Relaxed structures: P4/mmm FePt(100) on R-3c LaAlO3(10-14)

4 cells of FePt(100) on 1 of LaAlO3(10-14), with [010] along [1-210]; the film is strained by +1.9% and −1.9% in the plane and +0.0% along its normal. The learned potential PET-MAD placed the film on the substrate, for up to three pairs of terminations. DFT then relaxed up to 6 Å on each side of the interface, with the rest of the substrate held and the rest of the film rigid, and the same atoms of each slab alone.

The strained slab of P4/mmm FePt(100) alone (20 Fe and 20 Pt atoms), relaxed in r2SCAN+rVV10:
40
Lattice="5.3496 0 0 0 7.5583 0 0 0 25.6" pbc="T T F"
Fe 2.666 3.764 6.939
Fe 5.341 3.764 6.939
Fe 2.666 7.543 6.939
Fe 5.341 7.543 6.939
Pt 1.329 1.874 7.992
Pt 4.003 1.874 7.992
Pt 1.329 5.654 7.992
Pt 4.003 5.654 7.992
Fe 2.666 3.764 9.415
Fe 5.341 3.764 9.415
Fe 2.666 7.543 9.415
Fe 5.341 7.543 9.415
Pt 1.33 1.874 10.764
Pt 4.005 1.874 10.764
Pt 1.33 5.654 10.764
Pt 4.005 5.654 10.764
Fe 2.668 3.764 12.118
Fe 5.343 3.764 12.118
Fe 2.668 7.543 12.118
Fe 5.343 7.543 12.118
Pt 1.331 1.875 13.482
Pt 4.006 1.875 13.482
Pt 1.331 5.654 13.482
Pt 4.006 5.654 13.482
Fe 2.668 3.764 14.846
Fe 5.343 3.764 14.846
Fe 2.668 7.543 14.846
Fe 5.343 7.543 14.846
Pt 1.331 1.875 16.21
Pt 4.006 1.875 16.21
Pt 1.331 5.654 16.21
Pt 4.006 5.654 16.21
Fe 2.668 3.764 17.573
Fe 5.343 3.764 17.573
Fe 2.668 7.543 17.573
Fe 5.343 7.543 17.573
Pt 1.331 1.875 18.937
Pt 4.006 1.875 18.937
Pt 1.331 5.654 18.937
Pt 4.006 5.654 18.937

The interface (14 Al, 20 Fe, 14 La, 42 O and 20 Pt atoms), relaxed in r2SCAN+rVV10:
110
Lattice="5.3496 0 0 0 7.5583 0 0 0 46.08" pbc="T T F"
O 4.331 3.742 7.075
O 4.316 7.544 7.119
O 2.484 1.871 7.983
O 2.603 5.635 8.043
La 5.268 5.641 8.04
La 5.292 1.87 8.076
Al 2.841 3.738 8.165
Al 2.821 7.549 8.187
O 1.307 3.794 9.341
O 1.249 7.492 9.264
O 3.935 3.668 9.591
O 3.873 0.053 9.658
O 0.126 1.863 10.801
La 2.646 1.879 10.826
Al 5.344 3.751 10.781
La 2.647 5.626 10.779
O 5.26 5.645 10.762
Al 0.007 7.535 10.78
O 1.434 7.44 12.022
O 4.011 3.67 12.136
O 1.331 3.849 12.125
O 4.123 0.06 12.243
La 0 1.868 13.456
O 2.524 1.868 13.456
Al 2.675 3.758 13.456
La 0 5.647 13.456
O 2.825 5.647 13.456
Al 2.675 7.537 13.456
O 4.087 3.655 14.716
O 1.262 7.434 14.716
O 3.937 0.089 14.866
O 1.413 3.868 14.866
O 0.15 1.875 16.126
La 2.675 1.875 16.126
Al 0 3.765 16.126
La 2.675 5.654 16.126
O 5.199 5.654 16.126
Al 0 7.544 16.126
O 3.937 3.662 17.386
O 1.413 7.441 17.386
O 4.087 0.096 17.536
O 1.262 3.875 17.536
La 0 1.882 18.796
O 2.524 1.882 18.796
Al 2.675 3.772 18.796
La 0 5.662 18.796
O 2.825 5.662 18.796
Al 2.675 7.551 18.796
O 4.115 3.675 20.025
O 3.99 0.096 20.146
O 1.317 7.457 20.125
O 1.437 3.872 20.245
La 2.664 1.878 21.442
O 0.14 1.89 21.477
Al 5.34 3.78 21.477
La 2.664 5.682 21.479
O 5.226 5.664 21.468
Al 5.332 7.554 21.475
O 3.881 3.689 22.642
O 3.976 0.091 22.737
O 1.262 7.471 22.901
O 1.169 3.864 22.997
O 2.508 1.889 24.044
Al 2.718 3.772 24.046
O 2.724 5.669 24.036
Al 2.733 0.009 24.057
La 5.334 1.885 24.175
La 5.306 5.681 24.237
O 4.081 0.047 25.328
O 4.11 3.736 25.278
Fe 2.586 0.005 26.829
Fe 2.593 3.778 26.818
Fe 5.273 0.012 26.92
Fe 5.267 3.771 26.908
Pt 1.262 1.898 27.992
Pt 1.262 5.665 27.976
Pt 3.931 1.894 28.106
Pt 3.934 5.669 28.084
Fe 2.595 3.785 29.426
Fe 2.592 7.557 29.42
Fe 5.279 0 29.457
Fe 5.276 3.784 29.463
Pt 1.266 1.892 30.775
Pt 3.936 1.89 30.81
Pt 1.265 5.671 30.771
Pt 3.936 5.673 30.803
Fe 2.6 0.002 32.123
Fe 5.275 0.002 32.123
Fe 2.6 3.781 32.123
Fe 5.275 3.781 32.123
Pt 1.263 1.892 33.487
Pt 3.938 1.892 33.487
Pt 1.263 5.671 33.487
Pt 3.938 5.671 33.487
Fe 2.6 0.002 34.85
Fe 5.275 0.002 34.85
Fe 2.6 3.781 34.85
Fe 5.275 3.781 34.85
Pt 1.263 1.892 36.214
Pt 3.938 1.892 36.214
Pt 1.263 5.671 36.214
Pt 3.938 5.671 36.214
Fe 2.6 0.002 37.578
Fe 5.275 0.002 37.578
Fe 2.6 3.781 37.578
Fe 5.275 3.781 37.578
Pt 1.263 1.892 38.942
Pt 3.938 1.892 38.942
Pt 1.263 5.671 38.942
Pt 3.938 5.671 38.942

The interface (14 Al, 20 Fe, 14 La, 42 O and 20 Pt atoms), relaxed in r2SCAN+rVV10:
110
Lattice="5.3496 0 0 0 7.5583 0 0 0 46.08" pbc="T T F"
O 3.652 3.746 7.075
O 1.693 7.523 7.073
O 0.055 1.879 8.036
La 2.665 1.887 8.04
La 2.684 5.663 8.039
O 5.296 5.656 8.038
Al 5.129 3.759 8.16
Al 0.22 7.539 8.159
O 3.93 0.034 9.217
O 1.417 3.813 9.222
O 4.14 3.696 9.649
O 1.208 7.476 9.648
La 0.002 1.863 10.788
O 2.571 1.865 10.766
Al 2.689 3.753 10.772
O 2.78 5.645 10.764
La 5.347 5.641 10.789
Al 2.66 7.532 10.771
O 4.055 0.058 12.061
O 1.296 3.838 12.064
O 3.959 3.661 12.171
O 1.392 7.439 12.173
O 0.15 1.861 13.447
La 2.675 1.861 13.447
Al 0 3.75 13.447
La 2.675 5.64 13.447
O 5.199 5.64 13.447
Al 0 7.53 13.447
O 3.937 3.647 14.706
O 1.413 7.427 14.706
O 4.087 0.081 14.856
O 1.262 3.861 14.856
La 0 1.868 16.116
O 2.524 1.868 16.116
Al 2.675 3.758 16.116
La 0 5.647 16.116
O 2.825 5.647 16.116
Al 2.675 7.537 16.116
O 4.087 3.655 17.376
O 1.262 7.434 17.376
O 3.937 0.089 17.526
O 1.413 3.868 17.526
O 0.15 1.875 18.786
La 2.675 1.875 18.786
Al 0 3.765 18.786
La 2.675 5.654 18.786
O 5.199 5.654 18.786
Al 0 7.544 18.786
O 4.001 0.084 20.102
O 1.349 3.863 20.102
O 4.026 3.671 20.153
O 1.324 7.45 20.153
La 0 1.878 21.454
O 2.556 1.871 21.467
Al 2.647 3.763 21.465
O 2.794 5.65 21.468
La 0 5.657 21.454
Al 2.702 7.542 21.465
O 4.099 0.053 22.674
O 1.25 3.832 22.674
O 3.897 3.691 22.961
O 1.452 7.471 22.961
O 0.08 1.865 24.052
Al 0.088 3.761 24.057
O 5.269 5.645 24.052
Al 5.261 7.54 24.058
La 2.658 1.863 24.201
La 2.69 5.643 24.201
O 3.851 0.005 25.284
O 1.496 3.785 25.284
Fe 5.324 3.766 26.824
Fe 0.022 7.545 26.825
Fe 2.676 3.766 26.904
Fe 2.67 7.545 26.904
Pt 1.334 1.844 28.027
Pt 4.012 1.912 28.029
Pt 4.011 5.623 28.027
Pt 1.333 5.691 28.029
Fe 0.01 3.767 29.423
Fe 2.68 7.546 29.449
Fe 5.336 7.546 29.423
Fe 2.665 3.767 29.45
Pt 1.333 1.878 30.774
Pt 4.012 1.878 30.774
Pt 1.333 5.657 30.774
Pt 4.012 5.657 30.774
Fe 2.673 3.768 32.11
Fe 5.347 3.768 32.11
Fe 2.673 7.547 32.11
Fe 5.347 7.547 32.11
Pt 1.335 1.878 33.474
Pt 4.01 1.878 33.474
Pt 1.335 5.657 33.474
Pt 4.01 5.657 33.474
Fe 2.673 3.768 34.837
Fe 5.347 3.768 34.837
Fe 2.673 7.547 34.837
Fe 5.347 7.547 34.837
Pt 1.335 1.878 36.201
Pt 4.01 1.878 36.201
Pt 1.335 5.657 36.201
Pt 4.01 5.657 36.201
Fe 2.673 3.768 37.565
Fe 5.347 3.768 37.565
Fe 2.673 7.547 37.565
Fe 5.347 7.547 37.565
Pt 1.335 1.878 38.929
Pt 4.01 1.878 38.929
Pt 1.335 5.657 38.929
Pt 4.01 5.657 38.929
